Relaxed structures from a DFT study of these cases:
- (cyclopentadienyl)tris(dimethylamido)hafnium adsorbed on a full inhibitor layer of diethyl sulfide (bound by Et2S → C4H9S* + ½ H2; 2.7 per nm²) on bare Cu(111)
- the reaction HfCp(NMe2)3 → C11H22HfN3* + H* (by C-H scission; HfCp(NMe2)3 = (cyclopentadienyl)tris(dimethylamido)hafnium) at a full inhibitor layer of diethyl sulfide (bound by Et2S → C4H9S* + ½ H2; 2.7 per nm²) on bare Cu(111)
- the reaction [C4H9S]* + HfCp(NMe2)3 → NMe2* + [C4H9S]Hf(C5H5)(NMe2)2* (HfCp(NMe2)3 = (cyclopentadienyl)tris(dimethylamido)hafnium) at a full inhibitor layer of diethyl sulfide (bound by Et2S → C4H9S* + ½ H2; 2.7 per nm²) on bare Cu(111)
- the reaction HfCp(NMe2)3 → Hf(C5H5)(NMe2)2* + NMe2* (HfCp(NMe2)3 = (cyclopentadienyl)tris(dimethylamido)hafnium) at a full inhibitor layer of diethyl sulfide (bound by Et2S → C4H9S* + ½ H2; 2.7 per nm²) on bare Cu(111)
- (cyclopentadienyl)tris(dimethylamido)hafnium adsorbed on a full inhibitor layer of diethyl sulfide (bound by Et2S → C4H9S* + ½ H2; 2.7 per nm²), less one molecule per cell, on bare Cu(111)
- the reaction HfCp(NMe2)3 → C11H22HfN3* + H* (by C-H scission; HfCp(NMe2)3 = (cyclopentadienyl)tris(dimethylamido)hafnium) at a full inhibitor layer of diethyl sulfide (bound by Et2S → C4H9S* + ½ H2; 2.7 per nm²), less one molecule per cell, on bare Cu(111)
- the reaction HfCp(NMe2)3 → Hf(C5H5)(NMe2)2* + NMe2* (HfCp(NMe2)3 = (cyclopentadienyl)tris(dimethylamido)hafnium) at a full inhibitor layer of diethyl sulfide (bound by Et2S → C4H9S* + ½ H2; 2.7 per nm²), less one molecule per cell, on bare Cu(111)
- the reaction [C4H9S]* + HfCp(NMe2)3 → NMe2* + [C4H9S]Hf(C5H5)(NMe2)2* (HfCp(NMe2)3 = (cyclopentadienyl)tris(dimethylamido)hafnium) at a full inhibitor layer of diethyl sulfide (bound by Et2S → C4H9S* + ½ H2; 2.7 per nm²), less one molecule per cell, on bare Cu(111)

They can include metastable forms and reference structures, such as a clean host or a free molecule. Learned potentials proposed many of the starting structures, and made any amorphous part.

A slab (C23Cu108H50HfN3S3), relaxed in r2SCAN+rVV10 with the first 54 atoms held:
188
Lattice="13.0813 0 0 -6.5407 11.3288 0 0 0 27.5" pbc="T T F"
Cu 2.907 0 6
Cu 7.267 0 6
Cu 11.628 0 6
Cu 0.727 1.259 6
Cu 5.087 1.259 6
Cu 9.448 1.259 6
Cu -1.454 2.518 6
Cu 2.907 2.518 6
Cu 7.267 2.518 6
Cu 0.727 3.776 6
Cu 5.087 3.776 6
Cu 9.448 3.776 6
Cu -1.454 5.035 6
Cu 2.907 5.035 6
Cu 7.267 5.035 6
Cu -3.634 6.294 6
Cu 0.727 6.294 6
Cu 5.087 6.294 6
Cu -1.454 7.553 6
Cu 2.907 7.553 6
Cu 7.267 7.553 6
Cu -3.634 8.811 6
Cu 0.727 8.811 6
Cu 5.087 8.811 6
Cu -5.814 10.07 6
Cu -1.453 10.07 6
Cu 2.907 10.07 6
Cu 1.454 0 8.055
Cu 5.814 0 8.055
Cu 10.174 0 8.055
Cu -0.727 1.259 8.055
Cu 3.634 1.259 8.055
Cu 7.994 1.259 8.055
Cu 1.454 2.518 8.055
Cu 5.814 2.518 8.055
Cu 10.174 2.518 8.055
Cu -0.727 3.776 8.055
Cu 3.634 3.776 8.055
Cu 7.994 3.776 8.055
Cu -2.907 5.035 8.055
Cu 1.454 5.035 8.055
Cu 5.814 5.035 8.055
Cu -0.727 6.294 8.055
Cu 3.634 6.294 8.055
Cu 7.994 6.294 8.055
Cu -2.907 7.553 8.055
Cu 1.454 7.553 8.055
Cu 5.814 7.553 8.055
Cu -5.087 8.811 8.055
Cu -0.727 8.811 8.055
Cu 3.634 8.811 8.055
Cu -2.907 10.07 8.055
Cu 1.454 10.07 8.055
Cu 5.814 10.07 8.055
Cu 2.171 1.246 10.078
Cu 6.536 1.245 10.074
Cu 10.89 1.241 10.082
Cu -0.009 2.51 10.092
Cu 4.35 2.504 10.079
Cu 8.72 2.517 10.099
Cu 2.166 3.766 10.098
Cu 6.539 3.781 10.111
Cu 10.867 3.755 10.104
Cu -0.005 5.014 10.09
Cu 4.355 5.028 10.078
Cu 8.703 4.997 10.144
Cu -2.194 6.289 10.09
Cu 2.17 6.283 10.084
Cu 6.547 6.268 10.112
Cu -0.02 7.535 10.102
Cu -4.361 7.552 10.105
Cu 4.368 7.56 10.11
Cu 2.18 8.815 10.106
Cu 6.513 8.802 10.107
Cu -4.361 10.037 10.113
Cu 4.35 10.041 10.147
Cu -0.017 10.062 10.1
Cu -2.177 11.296 10.116
Cu 2.182 11.298 10.113
Cu 6.534 11.31 10.079
Cu -2.18 8.816 10.152
Cu 2.881 0.018 12.097
Cu 7.268 0.026 12.11
Cu 11.643 0.022 12.106
Cu 0.726 1.243 12.126
Cu 9.458 1.247 12.103
Cu 5.076 1.279 12.104
Cu 2.895 2.503 12.117
Cu 7.241 2.488 12.082
Cu 11.643 2.484 12.111
Cu 5.052 3.758 12.114
Cu -1.458 5 12.08
Cu 2.911 5.014 12.112
Cu 0.725 6.262 12.131
Cu 5.051 6.265 12.104
Cu 9.441 6.267 12.089
Cu 2.884 7.51 12.089
Cu 7.253 7.543 12.093
Cu 0.709 8.776 12.09
Cu 7.253 10.077 12.118
Cu 0.72 3.747 12.15
Cu -1.45 7.488 12.161
Cu -3.678 8.812 12.214
Cu 2.864 10.081 12.235
Cu 9.484 3.726 12.284
Cu 7.201 5.027 12.255
Cu 5.108 8.782 12.283
Cu -1.383 10.121 12.265
S -2.572 8.544 14.194
C 9.09 3.613 14.255
C 4.908 9.013 14.268
C -1.461 9.958 14.28
H 8.498 2.705 14.407
S 7.955 5.001 14.428
S 3.174 9.514 14.426
H 3.633 0.218 14.614
H 5.491 9.89 14.57
H -0.123 3.353 14.687
H 5.352 3.419 14.664
H -0.281 6.038 14.688
H -5.349 9.379 14.746
H -0.527 9.591 14.715
H 7.88 0.407 14.845
C 0.614 5.45 14.848
H 4.646 6.939 14.819
C 0.699 4.033 14.852
H 10.399 0.39 15.045
H 5.299 0.634 14.985
H 6.284 7.546 15.015
C -1.979 11.159 15.045
H 10.885 2.798 15.098
H -2.237 4.565 15.109
C 5.228 7.808 15.136
H 2.418 2.663 15.24
C 2.035 3.671 15.168
C 10.236 3.667 15.248
C 1.894 5.958 15.177
H 6.641 2.428 15.341
H 2.163 7.003 15.253
C 2.77 4.859 15.363
C 6.001 3.289 15.537
C 3.233 10.967 15.538
H 3.816 4.925 15.62
H -4.007 7.414 15.669
C -3.653 8.449 15.696
C -4.806 9.432 15.695
C 8.372 0.156 15.793
C 6.819 4.533 15.803
H -4.471 10.459 15.826
H 6.19 5.412 15.957
H 0.241 1.729 16.116
H -2.151 10.944 16.11
H 5.037 7.983 16.206
H 9.896 3.649 16.293
H 1.218 10.742 16.307
H 8.41 1.059 16.407
H 5.376 3.049 16.402
H -0.786 7.812 16.486
H 7.577 9.19 16.501
H 3.722 10.64 16.458
H -2.994 8.565 16.559
H 7.455 4.42 16.686
C 0.034 1.718 17.186
Hf 1.073 4.808 17.245
H 0.849 7.752 17.161
H 12.052 1.462 17.32
H -2.451 6.076 17.274
C -0.202 7.533 17.379
H 0.618 0.897 17.632
N -0.386 6.142 17.74
N 0.352 2.984 17.805
H 3.602 3.485 18.036
C -1.758 5.867 18.104
H -0.505 8.202 18.199
H 4.644 4.905 18.256
H -1.877 4.817 18.377
C 3.743 4.391 18.635
N 2.569 5.231 18.581
H -2.076 6.482 18.958
H 3.563 7.027 19.11
C 0.134 2.913 19.243
C 2.713 6.397 19.421
H 1.809 7.007 19.391
H -0.912 2.667 19.477
H 0.768 2.145 19.712
H 0.366 3.868 19.725
H 3.964 4.068 19.665
H 2.892 6.117 20.471

A slab (C23Cu108H50HfN3S3), relaxed in r2SCAN+rVV10 with the first 54 atoms held:
188
Lattice="13.0813 0 0 -6.5407 11.3288 0 0 0 27.5" pbc="T T F"
Cu 2.907 0 6
Cu 7.267 0 6
Cu 11.628 0 6
Cu 0.727 1.259 6
Cu 5.087 1.259 6
Cu 9.448 1.259 6
Cu -1.454 2.518 6
Cu 2.907 2.518 6
Cu 7.267 2.518 6
Cu 0.727 3.776 6
Cu 5.087 3.776 6
Cu 9.448 3.776 6
Cu -1.454 5.035 6
Cu 2.907 5.035 6
Cu 7.267 5.035 6
Cu -3.634 6.294 6
Cu 0.727 6.294 6
Cu 5.087 6.294 6
Cu -1.454 7.553 6
Cu 2.907 7.553 6
Cu 7.267 7.553 6
Cu -3.634 8.811 6
Cu 0.727 8.811 6
Cu 5.087 8.811 6
Cu -5.814 10.07 6
Cu -1.453 10.07 6
Cu 2.907 10.07 6
Cu 1.454 0 8.055
Cu 5.814 0 8.055
Cu 10.174 0 8.055
Cu -0.727 1.259 8.055
Cu 3.634 1.259 8.055
Cu 7.994 1.259 8.055
Cu 1.454 2.518 8.055
Cu 5.814 2.518 8.055
Cu 10.174 2.518 8.055
Cu -0.727 3.776 8.055
Cu 3.634 3.776 8.055
Cu 7.994 3.776 8.055
Cu -2.907 5.035 8.055
Cu 1.454 5.035 8.055
Cu 5.814 5.035 8.055
Cu -0.727 6.294 8.055
Cu 3.634 6.294 8.055
Cu 7.994 6.294 8.055
Cu -2.907 7.553 8.055
Cu 1.454 7.553 8.055
Cu 5.814 7.553 8.055
Cu -5.087 8.811 8.055
Cu -0.727 8.811 8.055
Cu 3.634 8.811 8.055
Cu -2.907 10.07 8.055
Cu 1.454 10.07 8.055
Cu 5.814 10.07 8.055
Cu 2.173 1.244 10.076
Cu 6.534 1.247 10.075
Cu 10.892 1.242 10.082
Cu -0.007 2.509 10.087
Cu 4.35 2.507 10.075
Cu 8.718 2.514 10.094
Cu 2.169 3.77 10.097
Cu 6.542 3.783 10.109
Cu 10.868 3.756 10.108
Cu -0.008 5.016 10.087
Cu 4.351 5.029 10.083
Cu 8.706 4.996 10.139
Cu -2.187 6.289 10.102
Cu 2.173 6.284 10.084
Cu 6.544 6.269 10.107
Cu -0.03 7.536 10.105
Cu 8.722 7.545 10.104
Cu 4.368 7.566 10.116
Cu 2.18 8.813 10.102
Cu 6.515 8.803 10.099
Cu -4.358 10.036 10.114
Cu 4.345 10.046 10.137
Cu -0.022 10.063 10.097
Cu -2.179 11.304 10.109
Cu 2.179 11.298 10.11
Cu 6.535 11.309 10.075
Cu -2.18 8.812 10.163
Cu 2.884 0.01 12.109
Cu 7.263 0.03 12.106
Cu 11.645 0.019 12.097
Cu 0.732 1.243 12.119
Cu 9.46 1.239 12.099
Cu 5.073 1.296 12.11
Cu -1.431 2.479 12.115
Cu 2.896 2.5 12.103
Cu 7.242 2.491 12.084
Cu 0.718 3.746 12.136
Cu 5.058 3.766 12.107
Cu -1.444 4.987 12.098
Cu 2.905 5.017 12.128
Cu 0.725 6.262 12.116
Cu 5.048 6.28 12.108
Cu 9.438 6.252 12.089
Cu 2.883 7.513 12.099
Cu 7.243 7.543 12.089
Cu 0.71 8.782 12.074
Cu 7.26 10.076 12.115
Cu 7.197 5.037 12.243
Cu -1.445 7.471 12.208
Cu -3.699 8.802 12.214
Cu 2.848 10.073 12.233
Cu -1.407 10.162 12.242
Cu 9.48 3.705 12.27
Cu 5.105 8.803 12.265
S -2.342 8.42 14.089
C 9.024 3.544 14.23
C 5 9.327 14.205
C -1.366 9.903 14.25
H 8.353 2.691 14.378
S 8.023 5.03 14.384
S 3.223 9.571 14.441
H 5.452 10.315 14.366
H -0.368 9.604 14.587
H 5.402 3.59 14.682
H 2.946 2.918 14.813
H 7.703 0.307 14.851
H 0.25 3.01 14.87
C 2.339 3.806 14.93
C 0.918 3.856 14.95
H -3.006 11.181 14.857
H 10.204 0.521 14.961
H 5.13 0.58 15.025
H 5.096 7.344 15.05
H 6.644 8.18 14.958
H 10.765 2.6 15.074
H -2.237 4.35 15.078
C 2.825 5.123 15.098
C 0.537 5.205 15.147
H 3.863 5.414 15.139
C -1.969 10.974 15.141
C 10.169 3.505 15.225
H -0.472 5.58 15.213
C 1.713 5.987 15.248
C 5.581 8.315 15.176
H -2.604 6.485 15.435
H 1.758 7.059 15.381
C 3.139 11.059 15.505
H 6.523 2.617 15.633
C 5.953 3.548 15.629
C -2.492 7.537 15.707
C 8.242 0.115 15.787
C 6.853 4.755 15.782
H 6.281 5.685 15.824
H 1.741 1.432 15.938
H 8.482 7.816 16.028
H -1.524 7.674 16.199
H 5.478 8.618 16.228
H -1.949 10.705 16.206
H 9.828 3.516 16.27
H 1.173 10.658 16.332
H 8.209 1.027 16.388
H 5.228 3.507 16.449
H 3.689 10.83 16.421
C -3.661 8.008 16.548
H 7.462 4.701 16.689
H -3.604 9.074 16.767
C 1.52 1.265 16.991
H 0.561 0.725 17.05
H 3.432 7.044 17.222
Hf 1.667 4.49 17.282
H 2.292 0.589 17.389
H -3.682 7.463 17.498
N 1.472 2.505 17.736
H -1.176 3.858 17.655
H -1.869 5.488 17.674
H 5.002 6.363 17.675
C 3.955 6.481 17.998
C -1.193 4.801 18.211
N 3.323 5.203 18.246
N 0.143 5.337 18.351
H -0.468 7.35 18.627
H 3.97 7.104 18.906
H 5.096 4.285 18.953
C 1.141 2.226 19.127
C 0.148 6.568 19.105
H 0.183 1.689 19.208
H -1.651 4.597 19.192
H 1.165 6.954 19.205
C 4.051 4.463 19.258
H 3.591 3.491 19.442
H 1.908 1.597 19.605
H 1.053 3.149 19.707
H -0.258 6.422 20.118
H 4.084 5.011 20.212

A slab (C12Cu108H27S3), relaxed in r2SCAN+rVV10 with the first 54 atoms held:
150
Lattice="13.0813 0 0 -6.5407 11.3288 0 0 0 25" pbc="T T F"
Cu 2.907 0 6
Cu 7.267 0 6
Cu 11.628 0 6
Cu 0.727 1.259 6
Cu 5.087 1.259 6
Cu 9.448 1.259 6
Cu -1.454 2.518 6
Cu 2.907 2.518 6
Cu 7.267 2.518 6
Cu 0.727 3.776 6
Cu 5.087 3.776 6
Cu 9.448 3.776 6
Cu -1.454 5.035 6
Cu 2.907 5.035 6
Cu 7.267 5.035 6
Cu -3.634 6.294 6
Cu 0.727 6.294 6
Cu 5.087 6.294 6
Cu -1.454 7.553 6
Cu 2.907 7.553 6
Cu 7.267 7.553 6
Cu -3.634 8.811 6
Cu 0.727 8.811 6
Cu 5.087 8.811 6
Cu -5.814 10.07 6
Cu -1.453 10.07 6
Cu 2.907 10.07 6
Cu 1.454 0 8.056
Cu 5.814 0 8.056
Cu 10.174 0 8.056
Cu -0.727 1.259 8.056
Cu 3.634 1.259 8.056
Cu 7.994 1.259 8.056
Cu 1.454 2.518 8.056
Cu 5.814 2.518 8.056
Cu 10.174 2.518 8.056
Cu -0.727 3.776 8.056
Cu 3.634 3.776 8.056
Cu 7.994 3.776 8.056
Cu -2.907 5.035 8.056
Cu 1.454 5.035 8.056
Cu 5.814 5.035 8.056
Cu -0.727 6.294 8.056
Cu 3.634 6.294 8.056
Cu 7.994 6.294 8.056
Cu -2.907 7.553 8.056
Cu 1.454 7.553 8.056
Cu 5.814 7.553 8.056
Cu -5.087 8.811 8.056
Cu -0.727 8.811 8.056
Cu 3.634 8.811 8.056
Cu -2.907 10.07 8.056
Cu 1.454 10.07 8.056
Cu 5.814 10.07 8.056
Cu 2.174 1.249 10.084
Cu 6.532 1.244 10.077
Cu 10.892 1.248 10.085
Cu -0.009 2.511 10.091
Cu 4.346 2.506 10.082
Cu 8.716 2.515 10.095
Cu 2.17 3.767 10.089
Cu 6.534 3.782 10.111
Cu 10.868 3.76 10.113
Cu -0.008 5.016 10.087
Cu 4.345 5.029 10.087
Cu 8.705 4.994 10.133
Cu -2.183 6.287 10.098
Cu 2.172 6.283 10.084
Cu 6.542 6.268 10.112
Cu -0.026 7.533 10.109
Cu 8.719 7.547 10.1
Cu 4.367 7.562 10.118
Cu 2.185 8.811 10.104
Cu 6.515 8.803 10.102
Cu -4.358 10.04 10.114
Cu 4.352 10.044 10.141
Cu -0.016 10.061 10.096
Cu -2.178 11.307 10.109
Cu 2.184 11.299 10.116
Cu 6.538 11.315 10.082
Cu -2.177 8.812 10.156
Cu 2.884 0.015 12.109
Cu 7.27 0.028 12.11
Cu 11.646 0.025 12.098
Cu 9.459 1.25 12.106
Cu 0.731 1.255 12.136
Cu 5.069 1.301 12.117
Cu -1.427 2.49 12.126
Cu 2.889 2.512 12.131
Cu 7.235 2.49 12.081
Cu 0.727 3.755 12.138
Cu 5.046 3.768 12.119
Cu -1.438 4.993 12.111
Cu 2.885 5.008 12.138
Cu 0.726 6.252 12.13
Cu 5.043 6.264 12.113
Cu 9.442 6.258 12.076
Cu 2.879 7.5 12.105
Cu 7.251 7.539 12.095
Cu 0.72 8.782 12.074
Cu 7.257 10.08 12.118
Cu 7.218 5.036 12.237
Cu -1.446 7.478 12.201
Cu -3.698 8.804 12.2
Cu 2.872 10.077 12.232
Cu -1.403 10.167 12.23
Cu 9.474 3.712 12.273
Cu 5.118 8.783 12.272
S -2.327 8.428 14.075
C 9.072 3.542 14.236
C 4.994 9.101 14.249
C -1.315 9.888 14.231
S 7.848 4.873 14.428
S 3.231 9.492 14.41
H 8.522 2.621 14.453
H -0.311 9.573 14.533
H 5.526 10.028 14.491
H 7.804 0.306 14.778
H 6.238 3.17 14.85
H -2.229 4.574 14.936
H 4.864 7.057 14.948
H -2.909 11.209 14.867
H 10.315 0.419 14.992
H 10.944 2.83 15.011
H 6.482 7.759 15.029
H 5.252 0.527 15.093
H -0.55 6.271 15.064
C 10.27 3.679 15.163
C 5.418 7.971 15.174
C -1.889 10.943 15.157
H 5.642 4.774 15.262
C 6.492 4.096 15.378
H -3.025 6.647 15.457
C 3.191 10.969 15.493
C -2.282 7.431 15.626
C 8.301 0.078 15.729
C -0.899 6.881 15.902
H -0.173 7.683 16.054
H 9.989 3.712 16.225
H 5.259 8.214 16.233
H -1.902 10.624 16.208
H 1.183 10.632 16.237
H 8.277 0.98 16.345
H -2.648 8.082 16.423
H 3.69 10.689 16.424
C 6.847 3.856 16.831
H -0.909 6.259 16.8
H 7.727 3.219 16.921
H 6.019 3.356 17.34
H 7.052 4.794 17.349

A slab (C23Cu108H50HfN3S3), relaxed in r2SCAN+rVV10 with the first 54 atoms held:
188
Lattice="13.0813 0 0 -6.5407 11.3288 0 0 0 27.5" pbc="T T F"
Cu 2.907 0 6
Cu 7.267 0 6
Cu 11.628 0 6
Cu 0.727 1.259 6
Cu 5.087 1.259 6
Cu 9.448 1.259 6
Cu -1.454 2.518 6
Cu 2.907 2.518 6
Cu 7.267 2.518 6
Cu 0.727 3.776 6
Cu 5.087 3.776 6
Cu 9.448 3.776 6
Cu -1.454 5.035 6
Cu 2.907 5.035 6
Cu 7.267 5.035 6
Cu -3.634 6.294 6
Cu 0.727 6.294 6
Cu 5.087 6.294 6
Cu -1.454 7.553 6
Cu 2.907 7.553 6
Cu 7.267 7.553 6
Cu -3.634 8.811 6
Cu 0.727 8.811 6
Cu 5.087 8.811 6
Cu -5.814 10.07 6
Cu -1.453 10.07 6
Cu 2.907 10.07 6
Cu 1.454 0 8.055
Cu 5.814 0 8.055
Cu 10.174 0 8.055
Cu -0.727 1.259 8.055
Cu 3.634 1.259 8.055
Cu 7.994 1.259 8.055
Cu 1.454 2.518 8.055
Cu 5.814 2.518 8.055
Cu 10.174 2.518 8.055
Cu -0.727 3.776 8.055
Cu 3.634 3.776 8.055
Cu 7.994 3.776 8.055
Cu -2.907 5.035 8.055
Cu 1.454 5.035 8.055
Cu 5.814 5.035 8.055
Cu -0.727 6.294 8.055
Cu 3.634 6.294 8.055
Cu 7.994 6.294 8.055
Cu -2.907 7.553 8.055
Cu 1.454 7.553 8.055
Cu 5.814 7.553 8.055
Cu -5.087 8.811 8.055
Cu -0.727 8.811 8.055
Cu 3.634 8.811 8.055
Cu -2.907 10.07 8.055
Cu 1.454 10.07 8.055
Cu 5.814 10.07 8.055
Cu 2.186 1.25 10.08
Cu 10.892 1.231 10.09
Cu 6.53 1.253 10.078
Cu 0.003 2.523 10.096
Cu 4.363 2.521 10.102
Cu 8.713 2.512 10.089
Cu 2.179 3.763 10.08
Cu 10.868 3.751 10.099
Cu -0.017 5.02 10.065
Cu 4.342 5.009 10.137
Cu -2.206 6.291 10.132
Cu 2.181 6.279 10.07
Cu 6.537 6.272 10.1
Cu -0.019 7.512 10.115
Cu 8.726 7.527 10.104
Cu 4.374 7.567 10.118
Cu -2.166 8.807 10.142
Cu 2.181 8.813 10.096
Cu 6.519 8.807 10.09
Cu 4.34 10.048 10.133
Cu -4.362 10.053 10.081
Cu -0.024 10.056 10.093
Cu -2.175 11.303 10.116
Cu 2.171 11.295 10.108
Cu 6.536 11.314 10.075
Cu 6.513 3.784 10.151
Cu 8.714 4.998 10.155
Cu 7.242 0.017 12.101
Cu 11.668 0.003 12.111
Cu 9.453 1.208 12.094
Cu 0.747 1.253 12.108
Cu 5.075 1.274 12.111
Cu 2.902 2.489 12.111
Cu 7.243 2.484 12.095
Cu 11.657 2.464 12.103
Cu 0.718 3.754 12.148
Cu -1.456 4.977 12.071
Cu 5.048 6.304 12.111
Cu 2.898 7.537 12.08
Cu 7.239 7.565 12.081
Cu -3.667 8.824 12.113
Cu 0.719 8.775 12.056
Cu -5.782 10.074 12.104
Cu -3.648 11.323 12.118
Cu 9.464 3.634 12.239
Cu 2.876 5.022 12.166
Cu 7.186 5.036 12.19
Cu 0.728 6.252 12.152
Cu 9.435 6.298 12.185
Cu -1.444 7.488 12.205
Cu 2.833 10.062 12.232
Cu 5.12 8.84 12.275
Cu -1.442 10.121 12.26
Cu 5.005 3.759 12.373
H 1.42 4.985 13.111
S 8.545 5.376 14.095
C 5.095 9.771 14.098
H 5.363 10.846 14.125
C -1.085 9.791 14.211
C 9.325 3.78 14.261
H 3.721 6.029 14.267
S -1.843 8.168 14.335
H 1.323 1.736 14.419
H 0.904 7.19 14.441
H -0.012 9.652 14.38
C 4.887 3.514 14.487
H 5.941 3.836 14.526
S 3.324 9.761 14.467
H 4.792 2.436 14.625
H -1.705 4.413 14.584
H 8.588 3.088 14.68
H 7.675 0.446 14.819
H 10.126 0.769 14.841
H 6.995 9.197 14.911
H -2.722 10.962 15.014
H 5.4 0.398 15.15
H 11.029 2.77 15.079
H 1.326 3.359 15.108
C 10.614 3.782 15.056
C 4.164 5.663 15.223
H 5.216 5.982 15.204
H 5.731 7.992 15.161
C 5.935 9.063 15.152
C -1.666 10.769 15.212
N 4.036 4.235 15.322
C 1.146 2.302 15.352
C 3.139 11.301 15.445
H -1.273 6.217 15.507
H 7.902 7.139 15.533
C 0.599 7.303 15.489
H 0.08 2.196 15.603
C -0.907 7.239 15.626
C 8.228 0.273 15.749
C 8.429 6.207 15.744
H 1.006 8.249 15.85
H -4.77 11.152 15.849
H 3.644 6.177 16.036
H -3.634 6.459 16.045
H 1.07 6.489 16.045
H 10.488 4.112 16.098
H 5.76 9.457 16.164
H -1.572 10.397 16.244
H 1.206 10.786 16.293
H 8.152 1.176 16.36
N 2.003 1.833 16.428
H 3.73 11.169 16.356
H 6.701 5.123 16.464
H -1.248 7.608 16.598
C 1.707 0.458 16.745
C 7.724 5.346 16.769
H 8.245 4.397 16.914
H 6.238 2.724 17.01
Hf 3.16 3.372 17.035
H 0.682 0.355 17.134
H 0.061 3.662 17.348
H 2.397 0.066 17.491
H 4.68 0.627 17.573
H -0.197 5.389 17.637
N 1.818 4.756 17.738
H 7.692 5.86 17.734
C 5.465 2.692 17.764
C 0.401 4.515 17.935
C 4.641 1.588 18.059
H 1.723 6.831 18.139
H 3.31 6.1 18.388
C 2.235 5.923 18.489
C 5.061 3.77 18.593
H 5.496 4.759 18.603
H 0.168 4.315 18.993
C 3.729 1.975 19.073
C 3.998 3.318 19.411
H 2.956 1.357 19.504
H 2.013 5.82 19.563
H 3.468 3.907 20.144
